Relaxed structures from a DFT study of a Ga vacancy near the interface of Al2O3 on GaN(0001)

They can include metastable forms and reference structures, such as a clean host or a free molecule. Learned potentials proposed many of the starting structures, and made any amorphous part.

A periodic cell (Al52Ga74H4N75O79, charge +1), relaxed in HSE06:
284
Lattice="11.4785 0 0 -0.4415 11.47 0 -0.3313 -0.3754 23.6772" pbc="T T T"
N 7.877 5.488 0.037
N 0.816 10.084 0.027
N 8.761 2.447 0.107
N 2.542 4.003 0.079
N 10.972 4.783 0.132
N 6.561 0.168 0.247
N 0.355 1.691 0.189
N 4.768 6.261 0.174
N 1.705 7.059 0.249
N 6.981 8.549 0.157
N 3.933 9.36 0.21
N 10.058 7.829 0.269
N 9.177 10.895 0.252
Ga 5.183 1.479 0.69
Ga 2.174 2.193 0.711
Ga 7.374 3.732 0.683
Ga 2.564 10.625 0.748
Ga 10.492 3.007 0.785
Ga 4.327 4.469 0.761
Ga 1.241 5.247 0.813
Ga 9.591 6.006 0.808
Ga 6.573 6.749 0.788
Ga 3.497 7.571 0.836
Ga 0.355 8.351 0.823
Ga 10.983 11.339 0.788
Ga 8.324 0.724 0.861
Ga 8.707 9.09 0.878
Ga 5.692 9.827 0.855
N 5.198 1.456 2.671
N 2.124 2.219 2.671
N 10.508 2.985 2.728
N 7.402 3.737 2.677
N 4.317 4.507 2.715
N 1.232 5.275 2.742
N 9.614 6.024 2.75
N 6.538 6.804 2.742
N 0.353 8.333 2.745
N 2.548 10.639 2.7
N 10.961 11.39 2.724
N 8.302 0.7 2.787
N 3.444 7.581 2.763
N 8.727 9.112 2.799
N 5.654 9.87 2.786
Ga 3.438 0.952 3.347
Ga 5.644 3.23 3.345
Ga 6.521 0.201 3.39
Ga 0.364 1.709 3.361
Ga 8.735 2.495 3.384
Ga 2.554 3.998 3.366
Ga 10.947 4.766 3.399
Ga 7.845 5.512 3.372
Ga 4.766 6.295 3.373
Ga 1.673 7.06 3.397
Ga 10.058 7.817 3.389
Ga 6.966 8.589 3.425
Ga 3.866 9.378 3.389
Ga 0.796 10.112 3.375
Ga 9.199 10.897 3.413
N 6.525 0.21 5.345
N 3.418 0.964 5.3
N 0.358 1.714 5.314
N 8.741 2.489 5.341
N 5.634 3.248 5.303
N 2.539 4.027 5.317
N 7.833 5.538 5.323
N 4.749 6.333 5.325
N 1.659 7.066 5.324
N 10.031 7.827 5.32
N 3.836 9.403 5.346
N 0.77 10.094 5.293
N 10.937 4.773 5.351
N 6.954 8.628 5.372
N 9.212 10.905 5.368
Ga 4.31 4.538 5.927
Ga -0.028 -0.088 5.983
Ga 8.311 0.694 5.982
Ga 5.174 1.47 5.964
Ga 2.11 2.248 5.966
Ga 10.519 2.98 5.987
Ga 7.4 3.757 5.955
Ga 1.217 5.306 5.999
Ga 9.601 6.056 5.976
Ga 6.521 6.829 5.96
Ga 3.4 7.606 5.961
Ga 0.319 8.331 6.026
Ga 8.749 9.116 5.988
Ga 5.601 9.901 5.979
Ga 2.469 10.664 5.964
N 0.156 -0.074 7.935
N 8.364 0.655 7.948
N 5.162 1.482 7.918
N 2.118 2.31 7.92
N 7.393 3.753 7.908
N 4.314 4.574 7.876
N 9.551 6.032 7.927
N 6.51 6.867 7.914
N 3.37 7.635 7.921
N 0.256 8.212 7.878
N 8.739 9.128 7.949
N 5.517 9.929 7.939
N 2.304 10.78 7.911
N 10.527 2.973 7.953
N 1.207 5.298 7.976
Ga 6.517 0.233 8.534
Ga 8.743 2.476 8.519
Ga 5.61 3.27 8.495
Ga 2.565 4.063 8.525
Ga 10.888 4.791 8.542
Ga 7.807 5.553 8.537
Ga 4.723 6.373 8.476
Ga 6.933 8.686 8.503
Ga 3.665 9.452 8.534
Ga 3.348 0.999 8.596
Ga 0.424 1.696 8.621
Ga 1.586 7.153 8.556
Ga 10.074 7.819 8.564
Ga 9.36 10.861 8.571
N 0.995 10.969 8.725
N 5.585 3.304 10.436
N 4.723 6.392 10.415
N 6.472 0.289 10.494
N 8.703 2.508 10.467
N 2.566 4.069 10.501
N 10.837 4.811 10.542
N 7.77 5.579 10.516
N 6.96 8.743 10.455
N 3.731 9.472 10.512
N 3.357 0.994 10.582
N 0.322 1.731 10.638
N 1.628 7.144 10.603
N 10.041 7.812 10.574
N 9.267 10.934 10.562
Ga 7.347 3.765 11.035
Ga 1.179 5.304 10.976
Ga 6.469 6.927 10.999
Ga 5.573 9.978 11.032
Ga 8.263 0.722 11.117
Ga 5.136 1.559 11.147
Ga 10.429 3.012 11.1
Ga 4.341 4.619 11.057
Ga 3.428 7.653 11.089
Ga 8.762 9.163 11.098
Ga 2.094 2.321 11.184
Ga 9.491 6.061 11.24
Ga 2.473 10.724 11.258
Ga -0.151 0.031 11.419
Ga 0.259 8.252 11.364
O 0.685 10.109 11.514
H 8.347 0.666 12.665
O 1.014 5.107 12.813
O 6.517 7.407 12.777
O 7.258 3.406 12.867
O 4.677 4.748 12.94
O 3.843 7.555 12.9
O 5.36 10.025 12.886
O 4.869 1.84 12.96
O 1.788 2.577 13.022
O 9.112 8.967 12.976
O 10.325 3.026 13.058
O 8.978 6.17 13.154
O 2.591 10.975 13.248
O 0.173 7.877 13.31
O -0.062 0.137 13.567
Al 8.058 7.672 13.568
Al 5.553 3.282 13.735
Al 0.403 3.684 13.742
Al 8.656 2.9 13.848
Al 5.281 8.374 13.802
Al 3.995 6.095 13.894
Al 0.806 6.376 13.993
Al 4.245 10.902 13.952
Al 10.462 8.939 14.324
Al 1.129 11.158 14.273
Al 2.694 2.502 14.526
O 8.579 1.3 14.72
O -0.371 5.237 14.809
O 2.414 6.181 14.758
O 6.99 8.534 14.832
Al 10.147 0.42 14.898
Al 9.267 5.724 14.924
O 4.074 3.507 15.036
O 5.078 6.847 15.034
O 4.318 9.446 15.001
O 5.233 0.589 15.17
O 6.609 2.928 15.215
O 8.944 3.986 15.158
O 9.677 7.557 15.229
O 0.602 9.741 15.231
O 9.411 10.194 15.235
O 1.252 3.29 15.326
O 2.16 0.977 15.4
Al 6.938 1.145 15.561
O 7.51 5.87 15.707
Al 7.94 9.564 15.94
Al 6.493 7.261 16.124
O 10.794 1.33 16.298
Al 7.469 4.125 16.305
O 7.03 10.963 16.378
Al 2.414 6.467 16.511
Al 0.974 1.986 16.626
Al -0.177 4.982 16.597
Al 4.359 3.932 16.749
Al 4.079 9.135 16.684
Al 4.673 0.867 16.835
O 2.548 8.227 16.76
O 0.748 6.387 16.887
Al 0.974 9.152 16.899
O 9.71 5.737 17.046
O 7.956 8.231 17.101
Al 9.613 7.539 17.164
O 6.295 1.434 17.294
O 5.313 7.999 17.34
O 3.83 2.335 17.368
O 5.95 4.431 17.396
O 3.261 5.2 17.395
O 10.796 8.875 17.421
O -0.022 3.443 17.47
O 4.026 10.721 17.527
Al 9.875 2.285 17.681
O 8.61 3.564 17.681
Al 7.299 0.227 17.987
O 1.573 1.411 18.234
O 8.837 0.922 18.272
O 1.6 9.848 18.46
Al 9.086 5.03 18.664
O 9.784 7.319 19.035
Al 3.319 2.316 19.111
Al 5.095 7.644 19.069
Al 10.314 9.236 19.148
Al 5.909 4.603 19.232
O 6.011 10.777 19.234
Al 1.583 -0.06 19.252
O 2.134 3.695 19.331
O -0.573 10.964 19.308
O 10.596 2.121 19.368
Al 0.32 3.416 19.402
O 10.742 4.922 19.415
Al 2.945 5.316 19.383
O 4.671 5.98 19.404
O 1.706 6.641 19.434
O 3.783 8.795 19.408
O 8.723 10.074 19.356
Al 4.182 10.618 19.436
Al 9.917 0.45 19.607
O 3.483 0.561 19.615
O 4.824 3.255 19.705
O 7.592 5.088 19.658
Al 1.984 8.437 19.669
Al -0.173 6.647 19.805
O 6.52 8.054 19.933
Al 7.169 9.625 19.874
O 0.192 8.498 20.114
O 1.637 -0.309 21.136
O 9.297 0.618 21.318
O 6.766 2.102 21.319
O 0.538 3.581 21.303
O 3.068 5.117 21.301
O 4.043 10.594 21.348
O 3.381 2.268 21.492
O 5.838 4.778 21.503
O 10.8 6.288 21.536
O 2.1 8.638 21.482
Al 5.272 2.939 21.582
O 9 3.837 21.577
O 7.272 9.719 21.632
Al 3.204 0.431 21.7
Al 7.636 5.103 21.674
O 8.039 6.888 21.705
O 4.856 7.622 21.74
O 10.049 9.246 21.715
Al 0.515 9.563 21.769
Al 8.369 2.121 21.905
Al 2.239 3.636 21.882
Al 10.632 4.504 21.944
Al 6.655 8.04 21.91
Al 4.498 5.881 21.998
Al 9.646 7.508 22.122
Al 3.708 8.983 22.05
Al 8.789 10.471 22.111
H 0.006 1.309 22.847
H 6.264 -0.248 22.906
H 1.383 6.708 22.909
N 5.272 2.862 23.635
N 3.119 0.512 23.65

A periodic cell (Al52Ga74H4N75O79, charge +1, net moment 2 μB), relaxed in HSE06:
284
Lattice="11.4785 0 0 -0.4415 11.47 0 -0.3313 -0.3754 23.6772" pbc="T T T"
N 7.865 5.508 0.046
N 0.792 10.102 0.037
N 8.744 2.466 0.125
N 2.528 4.014 0.071
N 10.957 4.793 0.13
N 6.539 0.185 0.233
N 0.333 1.7 0.194
N 4.747 6.277 0.169
N 6.961 8.565 0.155
N 3.904 9.377 0.188
N 1.681 7.076 0.253
N 10.046 7.845 0.293
N 9.155 10.901 0.28
Ga 5.159 1.495 0.668
Ga 2.152 2.207 0.697
Ga 7.357 3.75 0.677
Ga 4.308 4.484 0.749
Ga 2.542 10.641 0.738
Ga 10.476 3.019 0.781
Ga 1.227 5.255 0.795
Ga 9.578 6.015 0.801
Ga 6.554 6.762 0.772
Ga 3.479 7.585 0.812
Ga 0.341 8.373 0.833
Ga 5.668 9.842 0.823
Ga 10.962 11.352 0.797
Ga 8.299 0.739 0.855
Ga 8.683 9.098 0.882
N 5.176 1.464 2.656
N 2.095 2.225 2.669
N 10.492 2.991 2.731
N 7.381 3.749 2.675
N 4.294 4.51 2.712
N 1.217 5.284 2.737
N 9.599 6.033 2.749
N 6.517 6.806 2.733
N 3.427 7.58 2.748
N 2.527 10.642 2.706
N 10.94 11.395 2.739
N 8.276 0.707 2.783
N 0.342 8.352 2.77
N 8.709 9.113 2.807
N 5.636 9.874 2.758
Ga 3.421 0.963 3.319
Ga 5.625 3.236 3.327
Ga 6.491 0.203 3.361
Ga 0.339 1.712 3.367
Ga 8.711 2.504 3.362
Ga 2.534 3.999 3.352
Ga 10.931 4.773 3.379
Ga 7.827 5.519 3.356
Ga 4.749 6.293 3.354
Ga 1.664 7.063 3.38
Ga 10.041 7.822 3.373
Ga 6.941 8.589 3.399
Ga 3.859 9.373 3.354
Ga 0.777 10.138 3.394
Ga 9.171 10.905 3.408
N 6.482 0.202 5.315
N 3.401 0.969 5.276
N 0.324 1.711 5.328
N 8.709 2.496 5.317
N 5.615 3.248 5.292
N 2.516 4.017 5.314
N 10.921 4.784 5.335
N 7.823 5.542 5.312
N 4.733 6.317 5.315
N 1.646 7.068 5.331
N 10.034 7.832 5.323
N 6.934 8.611 5.346
N 3.845 9.371 5.308
N 0.757 10.136 5.35
N 9.166 10.904 5.358
Ga 8.255 0.707 5.942
Ga 5.154 1.472 5.94
Ga 2.085 2.232 5.947
Ga 7.378 3.762 5.94
Ga 4.29 4.526 5.918
Ga 6.504 6.818 5.945
Ga 3.406 7.593 5.947
Ga 0.32 8.354 5.931
Ga 2.52 10.657 5.901
Ga 10.478 2.995 5.951
Ga 1.2 5.293 5.978
Ga 9.585 6.053 5.955
Ga 8.716 9.11 5.951
Ga 5.602 9.891 5.956
Ga 11.373 -0.067 6.072
N 2.72 10.729 7.823
N 8.208 0.709 7.894
N 5.119 1.486 7.897
N 2.072 2.254 7.912
N 10.459 3.031 7.908
N 7.369 3.768 7.895
N 4.281 4.546 7.868
N 9.562 6.061 7.915
N 6.503 6.839 7.897
N 3.391 7.601 7.917
N 0.258 8.127 7.863
N 8.71 9.107 7.905
N 5.582 9.902 7.921
N 11.319 -0.016 8
N 1.184 5.302 7.965
Ga 6.448 0.235 8.548
Ga 0.303 1.741 8.511
Ga 8.697 2.48 8.508
Ga 5.596 3.265 8.496
Ga 2.542 4.021 8.53
Ga 7.802 5.548 8.545
Ga 4.739 6.323 8.49
Ga 6.938 8.638 8.509
Ga 9.127 10.91 8.479
Ga 3.363 1 8.601
Ga 10.865 4.798 8.566
Ga 1.673 7.076 8.616
Ga 9.983 7.826 8.6
Ga 3.828 9.361 8.578
N 5.581 3.27 10.428
N 4.74 6.353 10.419
N 6.953 8.689 10.448
N 6.412 0.274 10.509
N 0.315 1.739 10.523
N 8.697 2.475 10.453
N 2.569 4.017 10.495
N 10.841 4.782 10.549
N 7.777 5.545 10.513
N 3.752 9.412 10.526
N 9.115 10.893 10.451
N 3.317 0.923 10.56
N 1.647 7.086 10.603
N 10.035 7.779 10.552
Ga -0.148 -0.077 10.743
Ga 7.346 3.731 11.04
Ga 1.185 5.237 11.018
Ga 8.216 0.706 11.144
Ga 10.419 2.972 11.118
Ga 4.346 4.583 11.076
Ga 6.484 6.886 11.058
Ga 3.457 7.605 11.132
Ga 8.742 9.134 11.111
Ga 5.593 9.939 11.053
Ga 5.082 1.552 11.184
Ga 2.078 2.259 11.179
Ga 9.49 6.024 11.273
Ga 0.251 8.166 11.403
Ga 2.53 10.66 11.372
N 0.593 10.117 11.581
H 8.294 0.611 12.678
O 1.089 4.991 12.844
O 6.624 7.367 12.823
O 7.288 3.358 12.86
O 4.764 4.784 12.916
O 3.906 7.508 12.916
O 9.146 8.94 12.926
O 5.41 9.947 12.882
O 0.093 10.49 12.93
O 4.711 1.997 12.956
O 1.826 2.433 13.011
O 10.368 2.992 13.05
O 9.055 6.123 13.149
O 2.698 10.855 13.221
O 0.222 7.75 13.268
Al 8.175 7.657 13.656
Al 5.594 3.322 13.758
Al 0.496 3.53 13.777
Al 5.361 8.329 13.819
Al 8.7 2.895 13.872
Al 4.054 6.06 13.935
Al 0.859 6.284 14.009
Al 4.306 10.81 13.978
Al 10.617 9.055 14.171
Al 1.267 11.121 14.398
Al 2.885 2.389 14.468
O 8.637 1.309 14.712
O 2.466 6.153 14.776
O 7.024 8.588 14.843
O -0.287 5.165 14.853
Al 9.351 5.71 14.94
O 5.513 0.499 15.012
O 0.389 0.731 14.999
O 4.13 3.593 15.018
O 4.364 9.378 15.016
O 5.135 6.834 15.059
O 9.685 7.611 15.129
O 6.658 2.971 15.222
O 8.964 3.997 15.173
O 9.486 10.23 15.165
Al 10.138 0.496 15.313
O 2.994 0.789 15.313
O 1.371 3.098 15.316
O 0.729 9.608 15.265
Al 7.024 1.17 15.586
O 7.559 5.93 15.682
Al 8.011 9.621 15.923
Al 6.539 7.309 16.143
Al 7.473 4.204 16.302
Al 4.488 0.85 16.533
Al 2.451 6.483 16.518
O 7.279 11.074 16.514
Al 0.669 1.939 16.577
Al 4.353 3.95 16.75
Al -0.135 5.056 16.654
Al 4.11 9.141 16.701
O 10.369 1.459 16.752
O 0.758 6.523 16.835
O 2.621 8.205 16.835
Al 0.99 9.041 16.918
O 9.751 5.803 16.961
Al 9.63 7.583 17.071
O 7.993 8.272 17.08
O 6.172 1.411 17.201
O 3.851 2.371 17.352
O 5.937 4.509 17.382
O 3.234 5.205 17.432
O 5.357 8.025 17.368
O 10.771 8.89 17.449
O 0.042 3.539 17.499
O 3.991 10.744 17.465
O 8.535 3.794 17.769
O 1.483 1.304 18.029
Al 9.615 2.438 17.985
Al 7.182 0.334 18.053
O 1.561 9.82 18.481
O 8.548 1.154 18.696
Al 9.082 5.323 18.704
O 9.705 7.191 18.995
Al 3.412 2.342 19.064
Al 5.084 7.67 19.088
Al 10.287 9.31 19.134
Al 1.542 -0.033 19.176
Al 5.922 4.645 19.211
O 5.926 10.787 19.239
O -0.62 11.01 19.33
Al 0.337 3.454 19.377
O 2.169 3.647 19.367
O 10.741 4.949 19.427
Al 2.938 5.315 19.384
O 4.661 6.002 19.427
O 1.677 6.635 19.445
O 3.755 8.807 19.42
O 8.692 10.11 19.365
Al 4.105 10.649 19.366
O 10.59 2.184 19.477
O 3.401 0.6 19.59
Al 9.878 0.501 19.683
O 4.871 3.276 19.71
O 7.561 5.195 19.711
Al 1.948 8.437 19.667
Al -0.193 6.654 19.825
Al 7.124 9.685 19.878
O 6.508 8.095 19.953
O 0.114 8.483 20.089
O 1.595 -0.286 21.127
O 0.543 3.625 21.306
O 3.057 5.136 21.299
O 3.982 10.622 21.318
O 9.325 0.637 21.408
O 6.747 2.09 21.37
O 3.416 2.286 21.523
O 5.823 4.789 21.547
O 2.042 8.649 21.476
Al 5.27 2.956 21.594
O 8.974 3.858 21.591
O 10.774 6.307 21.555
O 7.246 9.762 21.643
Al 3.166 0.454 21.674
Al 7.617 5.137 21.666
O 8.026 6.926 21.734
O 4.831 7.649 21.743
O 10.033 9.267 21.741
Al 0.481 9.601 21.768
Al 8.358 2.138 21.918
Al 2.243 3.643 21.858
Al 10.617 4.513 21.928
Al 6.636 8.073 21.899
Al 4.486 5.902 21.986
Al 3.667 9.009 22.013
Al 9.634 7.53 22.145
Al 8.77 10.483 22.14
H 6.249 -0.219 22.891
H -0.026 1.307 22.853
H 1.344 6.731 22.912
N 3.091 0.526 23.648
N 5.259 2.88 23.654

A periodic cell (Al52Ga74H4N75O79, net moment 3 μB), relaxed in HSE06:
284
Lattice="11.4785 0 0 -0.4415 11.47 0 -0.3313 -0.3754 23.6772" pbc="T T T"
N 7.862 5.502 0.041
N 0.793 10.092 0.033
N 8.741 2.461 0.113
N 2.526 4.011 0.074
N 10.955 4.79 0.123
N 6.961 8.557 0.148
N 6.539 0.176 0.228
N 0.335 1.693 0.191
N 4.748 6.269 0.167
N 1.683 7.066 0.249
N 3.905 9.368 0.184
N 10.046 7.835 0.286
N 9.154 10.892 0.279
Ga 5.161 1.488 0.669
Ga 2.158 2.201 0.695
Ga 7.356 3.743 0.674
Ga 2.545 10.631 0.736
Ga 8.299 0.735 0.847
Ga 10.475 3.016 0.77
Ga 4.31 4.475 0.75
Ga 1.225 5.248 0.801
Ga 9.578 6.008 0.802
Ga 6.555 6.754 0.771
Ga 3.48 7.576 0.814
Ga 0.342 8.36 0.828
Ga 5.67 9.832 0.821
Ga 10.965 11.342 0.793
Ga 8.684 9.084 0.878
N 5.187 1.45 2.657
N 2.113 2.214 2.662
N 10.5 2.984 2.719
N 7.396 3.736 2.674
N 4.306 4.496 2.711
N 1.227 5.271 2.741
N 9.613 6.022 2.75
N 6.53 6.792 2.73
N 3.437 7.565 2.747
N 2.542 10.629 2.701
N 10.952 11.382 2.734
N 8.285 0.7 2.772
N 0.354 8.336 2.759
N 8.722 9.093 2.798
N 5.651 9.861 2.756
Ga 3.432 0.949 3.325
Ga 0.355 1.71 3.343
Ga 5.641 3.223 3.33
Ga 6.506 0.19 3.364
Ga 8.727 2.491 3.368
Ga 2.547 3.986 3.36
Ga 10.942 4.76 3.39
Ga 7.843 5.506 3.361
Ga 4.762 6.279 3.357
Ga 1.671 7.052 3.396
Ga 10.061 7.81 3.392
Ga 6.957 8.572 3.403
Ga 3.873 9.357 3.356
Ga 0.794 10.114 3.387
Ga 9.172 10.886 3.382
N 6.513 0.184 5.316
N 3.423 0.951 5.281
N 0.351 1.709 5.297
N 8.742 2.473 5.325
N 5.644 3.228 5.292
N 2.538 3.992 5.32
N 10.944 4.759 5.343
N 7.851 5.521 5.311
N 4.758 6.293 5.31
N 1.665 7.053 5.335
N 10.064 7.818 5.332
N 6.964 8.589 5.345
N 3.869 9.352 5.303
N 0.783 10.112 5.333
N 9.174 10.881 5.325
Ga 11.39 -0.081 5.927
Ga 5.182 1.452 5.942
Ga 7.408 3.743 5.947
Ga 4.314 4.504 5.923
Ga 6.53 6.796 5.948
Ga 3.426 7.568 5.95
Ga 2.541 10.631 5.91
Ga 8.287 0.682 5.955
Ga 2.104 2.209 5.964
Ga 10.511 2.973 5.973
Ga 1.225 5.279 5.997
Ga 9.615 6.04 5.973
Ga 0.346 8.334 6.04
Ga 8.748 9.091 5.968
Ga 5.63 9.868 5.955
N 11.228 0.087 7.845
N 2.762 10.705 7.823
N 8.278 0.671 7.911
N 5.173 1.459 7.894
N 2.099 2.211 7.935
N 10.516 2.967 7.939
N 7.413 3.74 7.898
N 4.314 4.51 7.869
N 9.595 6.026 7.921
N 6.535 6.808 7.894
N 3.425 7.564 7.903
N 0.332 8.264 7.925
N 8.757 9.085 7.92
N 5.633 9.873 7.907
N 1.225 5.26 7.968
Ga 6.499 0.198 8.546
Ga 8.736 2.454 8.531
Ga 5.639 3.242 8.498
Ga 2.572 3.995 8.544
Ga 4.764 6.296 8.488
Ga 6.981 8.604 8.509
Ga 3.419 0.976 8.608
Ga 0.367 1.717 8.647
Ga 10.906 4.773 8.571
Ga 7.845 5.529 8.553
Ga 1.648 7.103 8.575
Ga 10.108 7.814 8.579
Ga 3.87 9.323 8.554
Ga 9.159 10.853 8.58
N 5.63 3.255 10.425
N 4.78 6.318 10.415
N 6.994 8.661 10.444
N 6.48 0.243 10.497
N 8.737 2.454 10.47
N 2.602 3.968 10.511
N 7.808 5.527 10.518
N 10.064 7.741 10.547
N 3.851 9.369 10.488
N 9.208 10.88 10.52
N 3.393 0.925 10.552
N 0.345 1.646 10.632
N 10.874 4.745 10.553
N 1.697 7.018 10.574
N 0.802 9.993 10.931
Ga 7.388 3.717 11.048
Ga 1.224 5.208 11.005
Ga 10.463 2.941 11.14
Ga 4.378 4.555 11.072
Ga 6.512 6.866 11.067
Ga 3.483 7.577 11.093
Ga 8.78 9.097 11.093
Ga 5.641 9.913 11.054
Ga 8.27 0.675 11.16
Ga 5.154 1.525 11.165
Ga 2.126 2.217 11.227
Ga -0.113 -0.16 11.292
Ga 9.524 6.013 11.268
Ga 0.319 8.163 11.296
Ga 2.587 10.62 11.251
H 8.324 0.629 12.7
O 1.088 5.019 12.841
O 6.603 7.385 12.831
O 4.815 1.935 12.932
O 7.313 3.371 12.872
O 4.76 4.769 12.922
O 3.896 7.502 12.891
O 9.093 8.965 12.925
O 5.354 9.979 12.873
O 1.833 2.454 13.064
O 10.383 2.999 13.078
O 9.037 6.131 13.139
O -0.229 10.722 13.097
O 2.597 10.861 13.136
O 0.219 7.829 13.206
Al 5.598 3.303 13.745
Al 8.159 7.673 13.664
Al 0.492 3.585 13.795
Al 5.317 8.364 13.806
Al 8.713 2.901 13.887
Al 4.035 6.066 13.92
Al 4.208 10.865 13.943
Al 0.836 6.355 13.96
Al 10.583 9.2 14.081
Al 1.147 11.16 14.331
Al 2.816 2.415 14.563
O 8.641 1.328 14.748
O -0.3 5.218 14.833
O 2.436 6.187 14.763
Al 9.332 5.733 14.92
O 6.98 8.613 14.851
O 5.512 0.476 15.018
O 4.114 3.586 15.012
O 4.283 9.406 14.981
O 5.097 6.852 15.057
O 9.639 7.622 15.111
O 0.399 0.794 15.167
O 6.648 2.976 15.226
O 8.966 4.015 15.184
O 0.712 9.643 15.242
O 9.448 10.248 15.215
O 3.005 0.776 15.271
Al 10.131 0.505 15.371
O 1.332 3.156 15.372
Al 7.011 1.172 15.589
O 7.53 5.938 15.673
Al 7.97 9.634 15.938
Al 6.508 7.32 16.127
Al 7.46 4.218 16.296
Al 4.482 0.844 16.51
Al 2.423 6.487 16.51
O 7.253 11.089 16.544
Al 0.613 1.968 16.642
Al -0.163 5.053 16.634
Al 4.347 3.958 16.74
Al 4.073 9.152 16.667
O 10.317 1.44 16.842
O 2.583 8.216 16.837
O 0.748 6.484 16.886
Al 0.976 9.101 16.893
O 9.731 5.82 16.964
Al 9.617 7.603 17.027
O 7.97 8.276 17.085
O 6.144 1.428 17.203
O 3.817 2.371 17.31
O 5.923 4.515 17.38
O 3.233 5.215 17.42
O 5.327 8.046 17.352
O 10.769 8.893 17.439
O -0.023 3.548 17.518
O 3.972 10.748 17.459
O 8.504 3.817 17.777
Al 9.56 2.458 18.031
Al 7.147 0.357 18.068
O 1.487 1.39 18.122
O 1.549 9.854 18.476
Al 9.062 5.354 18.701
O 8.492 1.179 18.751
Al 3.317 2.332 19.003
O 9.696 7.215 19
Al 5.067 7.68 19.069
Al 10.27 9.305 19.12
Al 1.525 -0.02 19.208
Al 5.894 4.643 19.208
O 5.903 10.791 19.244
O -0.637 11.019 19.317
Al 0.307 3.463 19.389
O 2.133 3.678 19.357
Al 2.926 5.323 19.377
O 4.647 6.014 19.424
O 3.739 8.813 19.42
O 8.678 10.118 19.361
Al 4.085 10.652 19.357
O 10.553 2.196 19.51
O 10.707 4.958 19.452
O 1.67 6.645 19.457
O 3.39 0.604 19.598
Al 9.854 0.5 19.682
O 4.813 3.28 19.686
O 7.537 5.205 19.71
Al 1.935 8.448 19.652
Al -0.2 6.664 19.815
O 6.49 8.1 19.943
Al 7.109 9.689 19.87
O 0.108 8.5 20.081
O 1.578 -0.28 21.135
O 0.534 3.626 21.312
O 3.046 5.139 21.302
O 3.971 10.622 21.318
O 9.311 0.63 21.413
O 6.732 2.101 21.353
O 3.4 2.287 21.541
O 5.806 4.781 21.535
O 2.034 8.655 21.468
Al 5.242 2.951 21.569
O 8.962 3.86 21.588
O 10.777 6.318 21.555
O 7.238 9.758 21.637
Al 3.16 0.457 21.674
Al 7.603 5.133 21.658
O 8.017 6.923 21.727
O 4.824 7.646 21.742
O 10.024 9.264 21.739
Al 0.473 9.596 21.765
Al 8.345 2.139 21.905
Al 2.234 3.647 21.863
Al 10.606 4.522 21.918
Al 6.628 8.07 21.891
Al 4.477 5.9 21.983
Al 3.659 9.007 22.008
Al 9.625 7.527 22.14
Al 8.761 10.477 22.139
H -0.022 1.299 22.849
H 6.244 -0.23 22.887
H 1.347 6.716 22.908
N 3.092 0.517 23.647
N 5.258 2.872 23.651
